Relaxed point defects in CdIn4As4S (R3m)

Each is one defect in a periodic cell, named by the atoms that it adds and removes. Nearby atoms may have rearranged, and its site needn't be the most stable one. Unless it was free, the lattice is the bulk crystal's, which may come from another functional.

Cr in place of one In atom (As28Cd7CrIn27S7, charge +3, atomic moments summing to 2 μB), loosely relaxed in r2SCAN+rVV10:
70
Lattice="-8.5509 -7.4053 0 2.1377 -11.1079 0 0 -2.4684 17.4208" pbc="T T T"
Cd -4.315 -14.781 0.009
Cd -2.123 -11.082 0.047
Cd -4.285 -7.403 0.048
Cd 0.046 -7.374 0.01
Cd -2.164 -3.692 0.041
Cd 0.002 -0.022 0.069
S -6.41 -16.059 0.898
S -4.263 -12.328 0.893
S -0.008 -12.344 0.918
S -6.407 -8.689 0.879
S -2.102 -8.598 0.867
S -4.32 -4.925 0.876
S -0.013 -4.922 0.889
In -6.421 -16.045 3.399
In -4.289 -12.336 3.392
In -0.021 -12.349 3.417
In -6.423 -8.661 3.382
In -2.128 -8.624 3.371
In -4.298 -4.937 3.383
In -0.007 -4.929 3.392
As -4.266 -9.863 4.244
As -6.424 -13.578 4.262
As -2.165 -13.588 4.276
As -0.009 -9.874 4.267
As -6.424 -6.189 4.253
As -2.146 -6.163 4.26
As -0.012 -2.466 4.277
In -4.271 -17.294 6.883
In -6.417 -13.577 6.893
In -2.165 -13.601 6.909
In -4.266 -9.877 6.876
In 0.002 -9.881 6.895
In -2.112 -6.187 6.896
In -0.006 -2.456 6.912
As -6.414 -18.489 7.839
As -4.31 -14.831 7.837
As -6.415 -11.096 7.793
As -2.144 -11.112 7.798
As -4.269 -7.4 7.797
As 0.013 -7.417 7.843
As -2.149 -3.704 7.796
In -6.405 -11.097 10.425
In -2.12 -11.123 10.427
In -4.251 -7.4 10.426
In -2.135 -3.711 10.422
In -6.404 -18.492 10.482
In -4.293 -14.821 10.479
In 0.025 -7.413 10.488
As -2.136 -16.037 11.337
As -4.274 -12.327 11.323
As 0.011 -12.348 11.336
As -6.396 -8.625 11.325
As -2.134 -8.65 11.338
As 0.001 -4.923 11.33
As -6.413 -16.044 11.548
Cr -6.418 -16.02 13.994
In -2.162 -16 13.98
In -4.288 -12.363 13.965
In 0.072 -12.349 13.979
In -2.107 -8.664 13.979
In -6.405 -8.612 13.965
In -0.024 -4.969 13.973
As -4.457 -17.157 14.784
As -6.421 -13.735 14.766
As 0.189 -9.798 14.782
As -2.112 -13.525 14.863
As -4.281 -9.88 14.865
As -2.185 -6.188 14.858
As 0.052 -2.499 14.883
Cd -6.412 -13.62 17.414

Cr in place of one In atom (As28Cd7CrIn27S7, charge +1, atomic moments summing to 2 μB), loosely relaxed in r2SCAN+rVV10:
70
Lattice="-8.5509 -7.4053 0 2.1377 -11.1079 0 0 -2.4684 17.4208" pbc="T T T"
Cd -6.412 -11.144 0.001
Cd 0.041 -7.378 0.005
Cd -2.152 -3.697 0.041
Cd -2.122 -11.087 0.051
Cd -4.281 -7.405 0.052
Cd -0.001 -0.018 0.067
S -6.406 -16.055 0.916
S -4.263 -12.332 0.911
S -0.005 -12.347 0.94
S -6.407 -8.683 0.902
S -2.102 -8.604 0.891
S -4.317 -4.923 0.891
S -0.006 -4.927 0.916
In -6.419 -16.039 3.429
In -4.286 -12.335 3.426
In -6.421 -8.649 3.419
In -2.128 -8.62 3.41
In -4.295 -4.928 3.413
In -0.007 -4.924 3.435
In -0.016 -12.342 3.453
As -6.415 -13.58 4.287
As -2.152 -13.588 4.298
As -4.261 -9.87 4.263
As 0 -9.874 4.287
As -6.415 -6.186 4.274
As -2.141 -6.167 4.283
As -0.002 -2.466 4.301
In -4.276 -17.28 6.926
In -6.422 -13.573 6.939
In -4.275 -9.867 6.917
In -0.003 -9.872 6.936
In -2.126 -6.173 6.942
In -2.163 -13.588 6.952
In -0.006 -2.444 6.955
As -6.406 -18.494 7.848
As -4.298 -14.833 7.847
As -6.409 -11.105 7.799
As -2.138 -11.119 7.8
As -4.265 -7.411 7.802
As 0.017 -7.423 7.85
As -2.137 -3.708 7.801
In -6.419 -11.101 10.44
In -2.137 -11.114 10.441
In -4.268 -7.397 10.446
In -2.137 -3.697 10.438
In -6.407 -18.492 10.501
In -4.294 -14.819 10.5
In 0.006 -7.415 10.507
As -2.129 -16.045 11.328
As -4.28 -12.342 11.319
As 0.01 -12.348 11.326
As -2.137 -8.662 11.334
As -6.396 -8.638 11.326
As 0.003 -4.935 11.326
As -6.412 -16.049 11.561
Cr -6.432 -16.016 13.997
In -2.152 -16.001 13.963
In -4.283 -12.365 13.951
In 0.069 -12.358 13.96
In -2.117 -8.674 13.972
In -6.416 -8.614 13.96
In -0.023 -4.98 13.961
As -4.447 -17.155 14.772
As -6.411 -13.732 14.781
As 0.178 -9.814 14.787
As -2.108 -13.53 14.868
As -4.29 -9.893 14.869
As -2.179 -6.199 14.86
As 0.05 -2.506 14.884
Cd -4.312 -17.249 17.413

Cr in place of one In atom (As28Cd7CrIn27S7, charge -1, atomic moments summing to 3.3 μB), loosely relaxed in r2SCAN+rVV10:
70
Lattice="-8.5509 -7.4053 0 2.1377 -11.1079 0 0 -2.4684 17.4208" pbc="T T T"
Cd -4.276 -14.847 0.039
Cd -8.54 -7.431 0.009
Cd -4.275 -7.407 0.049
Cd 0.005 -7.443 0.048
Cd -6.408 -11.125 0.053
Cd -2.139 -11.121 0.05
Cd -2.122 -3.715 0.06
S -6.414 -16.086 0.888
S -4.277 -12.375 0.936
S 0.012 -12.348 0.927
S -2.148 -8.659 0.937
S -6.409 -8.647 0.93
S 0.013 -4.965 0.938
S -4.263 -4.942 0.934
Cr -6.424 -15.972 3.22
In -4.347 -12.415 3.462
In 0.034 -12.246 3.452
In -2.136 -8.717 3.469
In -6.421 -8.524 3.456
In 0.032 -4.979 3.467
In -4.288 -4.945 3.464
As -4.409 -17.127 4.201
As 0.152 -9.733 4.207
As -6.438 -13.758 4.295
As -2.103 -13.545 4.262
As -4.335 -9.91 4.267
As -2.143 -6.212 4.268
As 0.02 -2.474 4.265
In -4.285 -17.251 6.834
In 0.011 -9.847 6.842
In -6.419 -13.576 6.922
In -2.144 -13.558 6.906
In -4.286 -9.869 6.912
In -2.138 -6.17 6.909
In -0.003 -2.446 6.91
As -6.405 -18.495 7.782
As -4.264 -14.812 7.804
As -6.417 -11.111 7.8
As -2.117 -11.09 7.774
As -4.292 -7.397 7.772
As 0 -7.412 7.811
As -2.134 -3.701 7.788
In -6.417 -18.503 10.427
In -4.274 -14.804 10.444
In -6.416 -11.108 10.445
In -2.136 -11.097 10.424
In -4.287 -7.396 10.419
In -0.007 -7.409 10.447
In -2.138 -3.695 10.433
As -6.406 -16.047 11.332
As -2.127 -16.049 11.325
As -4.264 -12.342 11.327
As 0.004 -12.342 11.319
As -6.411 -8.642 11.317
As -2.146 -8.64 11.322
As 0.002 -4.946 11.324
In -6.414 -16.045 13.986
In -2.13 -16.042 13.977
In -4.275 -12.337 13.982
In -0.005 -12.333 13.974
In -6.412 -8.633 13.969
In -2.147 -8.635 13.974
In -0.003 -4.944 13.974
As 0.006 -2.481 14.829
As -4.261 -17.283 14.852
As -6.405 -13.583 14.865
As -2.13 -13.584 14.863
As -4.273 -9.878 14.863
As -0.004 -9.875 14.856
As -2.129 -6.18 14.871

Cr in place of one In atom (As28Cd7CrIn27S7, charge -3, atomic moments summing to 3.3 μB), loosely relaxed in r2SCAN+rVV10:
70
Lattice="-8.5509 -7.4053 0 2.1377 -11.1079 0 0 -2.4684 17.4208" pbc="T T T"
Cd 0.002 -0.037 0.035
Cd -4.292 -14.838 0.072
Cd -6.412 -11.14 0.061
Cd -2.134 -11.129 0.065
Cd -4.279 -7.43 0.068
Cd 0.017 -7.445 0.064
Cd -2.135 -3.729 0.071
S -6.41 -16.092 0.813
S -4.273 -12.355 0.944
S 0 -12.366 0.933
S -6.41 -8.665 0.94
S -2.135 -8.654 0.945
S -4.275 -4.954 0.938
S 0.002 -4.957 0.938
Cr -6.396 -15.92 3.157
In -4.356 -12.318 3.493
In -0.035 -12.239 3.478
In -2.048 -8.665 3.495
In -6.406 -8.528 3.485
In -4.338 -4.969 3.487
In 0.058 -4.906 3.488
As -4.459 -17.147 4.182
As -6.417 -13.679 4.239
As 0.217 -9.752 4.173
As -2.155 -13.562 4.266
As -4.261 -9.825 4.279
As -2.123 -6.151 4.26
As -0.008 -2.419 4.268
In -4.288 -17.274 6.803
In -0.006 -9.872 6.788
In -6.413 -13.553 6.852
In -2.161 -13.582 6.903
In -4.284 -9.864 6.915
In -2.12 -6.18 6.899
In -0.006 -2.441 6.905
As -6.418 -18.483 7.782
As -4.289 -14.822 7.794
As -6.418 -11.098 7.806
As -2.127 -11.101 7.776
As -4.284 -7.383 7.779
As 0.025 -7.421 7.782
As -2.134 -3.702 7.791
In -6.417 -18.516 10.417
In -4.28 -14.818 10.43
In -6.417 -11.106 10.443
In -2.143 -11.111 10.417
In -4.282 -7.407 10.416
In 0.003 -7.428 10.417
In -2.138 -3.703 10.429
As -6.404 -16.058 11.347
As -2.128 -16.05 11.333
As -4.273 -12.35 11.334
As 0 -12.345 11.327
As -6.41 -8.64 11.336
As -2.137 -8.648 11.325
As 0.003 -4.958 11.318
In -6.407 -16.07 13.997
In -2.132 -16.051 13.98
In -4.283 -12.359 13.987
In 0 -12.352 13.981
In -6.414 -8.652 13.989
In -2.143 -8.652 13.974
In -0.007 -4.966 13.964
As 0.005 -2.506 14.845
As -4.249 -17.292 14.876
As -6.415 -13.598 14.872
As -2.134 -13.59 14.875
As -4.267 -9.895 14.879
As -0.003 -9.887 14.867
As -2.134 -6.192 14.878

Cr in place of one In atom (As28Cd7CrIn27S7, charge -2, atomic moments summing to 3.8 μB), loosely relaxed in r2SCAN+rVV10:
70
Lattice="-8.5509 -7.4053 0 2.1377 -11.1079 0 0 -2.4684 17.4208" pbc="T T T"
Cd -8.549 -7.411 0.047
Cd -4.29 -14.831 0.066
Cd -6.408 -11.131 0.064
Cd -2.13 -11.118 0.065
Cd -4.28 -7.421 0.067
Cd 0.019 -7.434 0.061
Cd -2.132 -3.722 0.074
S -6.409 -16.07 0.832
S -4.268 -12.352 0.946
S 0.002 -12.362 0.937
S -6.413 -8.66 0.942
S -2.137 -8.652 0.944
S -4.273 -4.953 0.941
S 0.006 -4.955 0.943
Cr -6.406 -15.979 3.187
In -4.359 -12.338 3.491
In -0.041 -12.265 3.481
In -2.061 -8.682 3.49
In -6.411 -8.545 3.486
In -4.331 -4.99 3.485
In 0.067 -4.926 3.489
As -4.442 -17.175 4.2
As -6.413 -13.715 4.225
As 0.187 -9.79 4.192
As -2.159 -13.586 4.259
As -4.271 -9.852 4.278
As -2.115 -6.174 4.26
As -0.01 -2.441 4.262
In -4.283 -17.269 6.818
In -6.415 -13.549 6.837
In -0.011 -9.869 6.807
In -2.162 -13.572 6.898
In -4.283 -9.859 6.918
In -2.121 -6.171 6.898
In -0.002 -2.435 6.9
As -6.415 -18.488 7.787
As -4.29 -14.818 7.788
As -6.418 -11.104 7.801
As -2.129 -11.105 7.786
As -4.279 -7.387 7.784
As 0.024 -7.418 7.778
As -2.135 -3.697 7.782
In -6.416 -18.508 10.422
In -4.28 -14.809 10.424
In -6.414 -11.103 10.439
In -2.14 -11.106 10.426
In -4.282 -7.397 10.421
In -0.001 -7.416 10.413
In -2.136 -3.697 10.422
As -6.408 -16.051 11.334
As -2.128 -16.045 11.323
As -4.269 -12.351 11.332
As 0.005 -12.347 11.326
As -6.409 -8.64 11.33
As -2.138 -8.644 11.32
As 0.004 -4.955 11.315
In -6.412 -16.055 13.988
In -2.13 -16.042 13.974
In -4.278 -12.345 13.987
In 0.003 -12.34 13.982
In -6.42 -8.636 13.986
In -2.148 -8.64 13.972
In -0.004 -4.953 13.966
As 0.005 -2.498 14.849
As -4.253 -17.281 14.864
As -6.409 -13.592 14.87
As -2.129 -13.585 14.87
As -4.274 -9.885 14.872
As -0.007 -9.877 14.858
As -2.132 -6.185 14.876

Cr in place of one In atom (As28Cd7CrIn27S7, atomic moments summing to 2.7 μB), loosely relaxed in r2SCAN+rVV10:
70
Lattice="-8.5509 -7.4053 0 2.1377 -11.1079 0 0 -2.4684 17.4208" pbc="T T T"
Cd -4.261 -14.806 0.017
Cd -6.411 -11.108 0.034
Cd -2.135 -11.117 0.032
Cd -4.277 -7.407 0.036
Cd -0.04 -7.394 0.012
Cd -2.134 -3.711 0.045
Cd 0.001 -0.025 0.004
S -6.432 -16.048 0.923
S -4.28 -12.354 0.925
S 0.012 -12.345 0.923
S -2.138 -8.657 0.928
S -6.415 -8.631 0.928
S -4.282 -4.939 0.927
S 0.008 -4.946 0.928
Cr -6.412 -16.015 3.203
In -4.339 -12.393 3.437
In 0.074 -12.294 3.433
In -2.08 -8.701 3.444
In -6.424 -8.552 3.441
In 0.012 -5.007 3.443
In -4.328 -4.906 3.441
As 0.218 -9.773 4.242
As -4.463 -17.134 4.251
As -6.422 -13.788 4.264
As -2.102 -13.52 4.271
As -4.296 -9.89 4.267
As -2.185 -6.203 4.271
As 0.045 -2.512 4.29
In -4.311 -17.247 6.901
In -6.42 -13.599 6.915
In -2.14 -13.557 6.919
In -4.289 -9.87 6.917
In 0.03 -9.847 6.896
In -2.152 -6.17 6.917
In -0.003 -2.465 6.938
As -6.409 -18.519 7.815
As -4.263 -14.802 7.815
As -6.411 -11.133 7.787
As -2.116 -11.086 7.767
As -4.302 -7.4 7.77
As -0.008 -7.404 7.812
As -2.141 -3.707 7.798
In -6.414 -11.116 10.441
In -2.132 -11.092 10.425
In -4.29 -7.395 10.426
In -2.144 -3.699 10.445
In -6.418 -18.509 10.46
In -4.274 -14.801 10.459
In -0.007 -7.401 10.458
As -2.133 -16.053 11.328
As -6.408 -16.045 11.33
As -4.259 -12.337 11.321
As -0.002 -12.346 11.321
As -6.407 -8.652 11.315
As -2.145 -8.638 11.315
As 0.001 -4.941 11.326
In -6.411 -16.035 13.982
In -2.13 -16.046 13.98
In -4.268 -12.336 13.974
In -0.005 -12.343 13.972
In -6.403 -8.643 13.966
In -2.143 -8.633 13.97
In -0.001 -4.939 13.977
As -4.266 -17.291 14.842
As 0.004 -9.879 14.836
As 0.01 -2.474 14.831
As -6.402 -13.576 14.855
As -2.131 -13.588 14.855
As -4.264 -9.88 14.858
As -2.127 -6.18 14.864

Cr in place of one In atom (As28Cd7CrIn27S7, charge +2, atomic moments summing to 1.4 μB), loosely relaxed in r2SCAN+rVV10:
70
Lattice="-8.5509 -7.4053 0 2.1377 -11.1079 0 0 -2.4684 17.4208" pbc="T T T"
Cd -2.121 -11.082 0.034
Cd -4.284 -7.404 0.037
Cd -2.16 -3.694 0.025
Cd 0.002 -0.021 0.055
S -6.408 -16.057 0.893
S -4.261 -12.329 0.887
S -0.007 -12.345 0.914
S -6.407 -8.689 0.876
S -2.1 -8.6 0.865
S -4.319 -4.924 0.869
S -0.01 -4.924 0.887
In -6.422 -16.041 3.401
In -4.288 -12.333 3.395
In -0.018 -12.343 3.42
In -6.423 -8.656 3.385
In -2.13 -8.622 3.376
In -4.296 -4.931 3.384
In -0.008 -4.926 3.397
As -4.264 -9.866 4.24
As -6.42 -6.187 4.246
As -6.419 -13.578 4.259
As -2.159 -13.587 4.273
As -0.005 -9.874 4.264
As -2.143 -6.165 4.256
As -0.007 -2.466 4.274
In -4.273 -17.287 6.885
In -6.42 -13.576 6.9
In -2.164 -13.597 6.915
In -4.269 -9.872 6.883
In -0.001 -9.878 6.902
In -2.117 -6.184 6.902
In -0.006 -2.453 6.918
As -6.409 -18.492 7.83
As -4.306 -14.833 7.83
As -6.411 -11.1 7.786
As -2.141 -11.117 7.79
As -4.267 -7.404 7.789
As 0.016 -7.421 7.837
As -2.143 -3.707 7.787
In -6.414 -11.095 10.422
In -2.128 -11.12 10.425
In -4.257 -7.394 10.425
In -2.139 -3.703 10.418
In -6.403 -18.492 10.476
In -4.295 -14.818 10.476
In 0.012 -7.412 10.489
As -2.134 -16.037 11.323
As -4.279 -12.333 11.311
As 0.014 -12.345 11.319
As -2.138 -8.656 11.327
As -6.394 -8.628 11.314
As 0.001 -4.925 11.317
As -6.414 -16.046 11.545
Cr -6.422 -16.018 13.981
In -2.157 -15.992 13.965
In -4.29 -12.365 13.95
In 0.073 -12.346 13.96
In -2.116 -8.665 13.971
In -6.409 -8.609 13.955
In -0.029 -4.968 13.96
As -4.455 -17.15 14.767
As -6.422 -13.737 14.759
As 0.188 -9.797 14.771
As -2.184 -6.191 14.845
As -2.109 -13.521 14.85
As -4.288 -9.888 14.854
As 0.054 -2.497 14.871
Cd -4.313 -17.248 17.412
Cd -6.411 -13.619 17.404
Cd 0.047 -9.844 17.415

Cr in place of one In atom (As28Cd7CrIn27S7, charge +1, atomic moments summing to 2.1 μB), loosely relaxed in HSE06:
70
Lattice="-8.5509 -7.4053 0 2.1377 -11.1079 0 0 -2.4684 17.4208" pbc="T T T"
Cd -4.24 -14.796 0.023
Cd -6.405 -11.106 0.011
Cd -2.13 -11.115 0.011
Cd -4.27 -7.41 0.01
Cd -0.039 -7.388 0.026
Cd -2.13 -3.708 0.015
Cd 0.005 -0.031 0.023
S -4.275 -12.347 0.921
S 0.011 -12.348 0.923
S -2.134 -8.657 0.929
S -6.405 -8.634 0.923
S -4.269 -4.942 0.922
S 0.009 -4.939 0.928
S -6.417 -16.043 1.085
Cr -6.421 -16.043 3.311
In -4.303 -12.377 3.411
In 0.065 -12.339 3.412
In -2.109 -8.674 3.424
In -6.427 -8.598 3.413
In -0.013 -4.993 3.42
In -4.306 -4.897 3.413
As -4.439 -17.163 4.226
As -6.416 -13.756 4.221
As 0.169 -9.808 4.227
As -2.112 -13.532 4.28
As -4.296 -9.889 4.274
As -2.183 -6.194 4.276
As 0.04 -2.508 4.298
In -4.321 -17.242 6.922
In -6.424 -13.606 6.921
In -2.134 -13.557 6.929
In -4.289 -9.867 6.922
In 0.03 -9.845 6.92
In -2.157 -6.159 6.923
In -0.006 -2.474 6.947
As -6.412 -18.523 7.809
As -4.266 -14.797 7.805
As -6.409 -11.136 7.78
As -2.122 -11.088 7.766
As -4.302 -7.398 7.764
As -0.015 -7.399 7.806
As -2.143 -3.706 7.811
In -6.415 -11.118 10.442
In -2.128 -11.088 10.429
In -4.295 -7.393 10.431
In -6.417 -18.507 10.467
In -4.279 -14.804 10.464
In -0.004 -7.395 10.467
In -2.146 -3.698 10.462
As -2.138 -16.054 11.327
As -6.411 -16.046 11.328
As -4.258 -12.338 11.303
As -0.001 -12.343 11.322
As -6.408 -8.653 11.31
As -2.144 -8.635 11.31
As 0.002 -4.934 11.33
In -6.414 -16.032 13.979
In -2.142 -16.049 13.98
In -4.266 -12.336 13.956
In -0.006 -12.343 13.97
In -6.405 -8.642 13.962
In -2.135 -8.635 13.969
In 0.002 -4.923 13.983
As -4.28 -17.295 14.849
As -6.4 -13.571 14.834
As -2.132 -13.589 14.836
As -4.261 -9.881 14.833
As 0.015 -9.886 14.849
As -2.128 -6.178 14.838
As 0.009 -2.457 14.849

Cr in place of one In atom (As28Cd7CrIn27S7, atomic moments summing to 2.7 μB), loosely relaxed in HSE06:
70
Lattice="-8.5509 -7.4053 0 2.1377 -11.1079 0 0 -2.4684 17.4208" pbc="T T T"
Cd -4.26 -14.805 0.013
Cd -6.412 -11.111 0.03
Cd -2.134 -11.116 0.028
Cd -4.277 -7.407 0.032
Cd -0.039 -7.394 0.006
Cd -2.134 -3.71 0.035
Cd 0.002 -0.029 0.002
S -6.431 -16.053 0.906
S -4.279 -12.352 0.937
S 0.011 -12.347 0.935
S -2.139 -8.656 0.94
S -6.412 -8.636 0.938
S -4.278 -4.939 0.939
S 0.004 -4.946 0.944
Cr -6.409 -16.038 3.212
In -4.338 -12.391 3.441
In 0.062 -12.29 3.438
In -2.087 -8.689 3.448
In -6.427 -8.555 3.443
In -4.329 -4.911 3.446
In 0.022 -5.003 3.451
As -4.442 -17.15 4.278
As -6.416 -13.783 4.279
As -2.11 -13.528 4.269
As -4.298 -9.888 4.262
As 0.189 -9.779 4.261
As -2.174 -6.193 4.265
As 0.037 -2.501 4.284
In -4.301 -17.249 6.916
In -6.421 -13.59 6.921
In -2.138 -13.557 6.917
In -4.286 -9.868 6.913
In 0.022 -9.851 6.906
In -2.151 -6.169 6.912
In -0.002 -2.467 6.933
As -6.409 -18.519 7.81
As -4.265 -14.798 7.811
As -6.407 -11.124 7.792
As -2.123 -11.091 7.774
As -4.293 -7.403 7.776
As -0.007 -7.403 7.807
As -2.14 -3.708 7.796
In -6.413 -11.113 10.443
In -2.134 -11.092 10.428
In -4.29 -7.397 10.427
In -2.143 -3.699 10.445
In -6.417 -18.508 10.458
In -4.274 -14.801 10.457
In -0.006 -7.402 10.454
As -2.132 -16.053 11.324
As -6.408 -16.045 11.324
As -4.26 -12.339 11.318
As -0.002 -12.345 11.317
As -6.408 -8.65 11.314
As -2.144 -8.637 11.313
As 0.003 -4.941 11.322
In -6.411 -16.036 13.974
In -2.134 -16.046 13.973
In -4.269 -12.336 13.969
In -0.006 -12.342 13.966
In -6.407 -8.642 13.963
In -2.142 -8.634 13.964
In 0.001 -4.936 13.97
As -4.269 -17.29 14.835
As -6.402 -13.576 14.847
As -2.131 -13.587 14.847
As -4.265 -9.879 14.85
As 0.005 -9.879 14.829
As 0.007 -2.473 14.828
As -2.128 -6.179 14.85

Cr in place of one In atom (As28Cd7CrIn27S7, charge -1, atomic moments summing to 3.3 μB), loosely relaxed in HSE06:
70
Lattice="-8.5509 -7.4053 0 2.1377 -11.1079 0 0 -2.4684 17.4208" pbc="T T T"
Cd -4.277 -14.848 0.038
Cd -2.139 -11.124 0.048
Cd -8.541 -7.446 0.005
Cd -4.275 -7.41 0.045
Cd 0.006 -7.444 0.044
Cd -6.408 -11.129 0.052
Cd -2.121 -3.717 0.054
S -6.414 -16.102 0.852
S 0.007 -12.354 0.939
S -6.405 -8.654 0.938
S -2.149 -8.661 0.943
S -4.258 -4.945 0.941
S -4.276 -12.374 0.951
S 0.011 -4.964 0.953
Cr -6.424 -15.977 3.213
In -4.353 -12.409 3.473
In 0.019 -12.242 3.46
In -2.145 -8.701 3.47
In -6.424 -8.532 3.46
In 0.048 -4.97 3.478
In -4.281 -4.946 3.468
As -4.377 -17.146 4.215
As 0.118 -9.741 4.214
As -6.433 -13.745 4.317
As -2.113 -13.55 4.261
As -4.332 -9.904 4.265
As -2.128 -6.199 4.268
As 0.01 -2.463 4.262
In -4.279 -17.252 6.84
In 0.003 -9.849 6.843
In -6.419 -13.562 6.93
In -2.145 -13.558 6.904
In -4.285 -9.867 6.91
In -2.138 -6.169 6.909
In -0.003 -2.446 6.907
As -6.406 -18.492 7.777
As -4.267 -14.809 7.803
As -6.416 -11.1 7.811
As -2.122 -11.093 7.779
As -4.287 -7.398 7.778
As 0.002 -7.411 7.808
As -2.135 -3.7 7.789
In -6.416 -18.502 10.422
In -4.273 -14.805 10.442
In -6.415 -11.104 10.447
In -2.137 -11.096 10.424
In -4.285 -7.397 10.42
In -0.007 -7.41 10.443
In -2.138 -3.696 10.432
As -6.406 -16.047 11.329
As -2.127 -16.049 11.325
As -4.264 -12.343 11.325
As 0.005 -12.341 11.316
As -6.411 -8.638 11.318
As -2.145 -8.64 11.324
As 0.003 -4.946 11.321
In -6.414 -16.045 13.98
In -2.133 -16.042 13.974
In -4.274 -12.339 13.976
In -0.004 -12.335 13.968
In -6.414 -8.633 13.966
In -2.145 -8.636 13.972
In 0 -4.943 13.967
As -4.263 -17.285 14.849
As 0.005 -2.481 14.824
As -6.405 -13.583 14.859
As -2.13 -13.583 14.855
As -4.273 -9.878 14.854
As 0 -9.877 14.85
As -2.128 -6.178 14.86

Cr in place of one In atom (As28Cd7CrIn27S7, charge -2, atomic moments summing to 3.8 μB), loosely relaxed in HSE06:
70
Lattice="-8.5509 -7.4053 0 2.1377 -11.1079 0 0 -2.4684 17.4208" pbc="T T T"
Cd -6.411 -18.505 0.049
Cd -4.296 -14.834 0.061
Cd -6.408 -11.128 0.063
Cd -2.129 -11.115 0.063
Cd -4.28 -7.418 0.064
Cd 0.028 -7.434 0.058
Cd -2.133 -3.717 0.067
S -6.408 -16.066 0.832
S 0.002 -12.36 0.947
S -4.27 -4.95 0.948
S -4.266 -12.35 0.952
S -6.413 -8.658 0.95
S -2.137 -8.648 0.951
S 0.004 -4.949 0.952
Cr -6.41 -16.002 3.218
In -4.356 -12.341 3.492
In -0.048 -12.268 3.486
In -2.07 -8.679 3.493
In -6.411 -8.551 3.489
In -4.327 -4.994 3.488
In 0.075 -4.925 3.493
As -4.413 -17.195 4.225
As -6.41 -13.703 4.236
As 0.15 -9.807 4.217
As -2.162 -13.594 4.258
As -4.273 -9.855 4.275
As -2.109 -6.17 4.259
As -0.014 -2.437 4.261
In -4.276 -17.271 6.829
In -6.416 -13.545 6.835
In -0.017 -9.872 6.819
In -2.161 -13.571 6.896
In -4.283 -9.86 6.913
In -2.124 -6.171 6.895
In -0.002 -2.438 6.898
As -6.415 -18.49 7.782
As -4.291 -14.816 7.783
As -6.417 -11.101 7.802
As -2.135 -11.108 7.792
As -4.274 -7.391 7.789
As 0.023 -7.416 7.774
As -2.136 -3.699 7.781
In -6.415 -18.507 10.417
In -4.281 -14.809 10.418
In -6.414 -11.102 10.437
In -2.141 -11.106 10.427
In -4.281 -7.398 10.422
In 0 -7.413 10.407
In -2.136 -3.697 10.42
As -6.408 -16.051 11.326
As -2.13 -16.044 11.318
As -4.271 -12.351 11.329
As 0.006 -12.347 11.321
As -6.41 -8.64 11.328
As -2.136 -8.642 11.316
As 0.004 -4.954 11.313
In -6.412 -16.054 13.979
In -2.132 -16.041 13.969
In -4.276 -12.345 13.981
In 0.004 -12.339 13.976
In -6.421 -8.635 13.982
In -2.144 -8.641 13.966
In -0.002 -4.949 13.964
As 0.005 -2.495 14.845
As -4.255 -17.28 14.855
As -6.407 -13.591 14.863
As -2.127 -13.584 14.863
As -4.273 -9.883 14.863
As -0.004 -9.878 14.853
As -2.132 -6.184 14.863
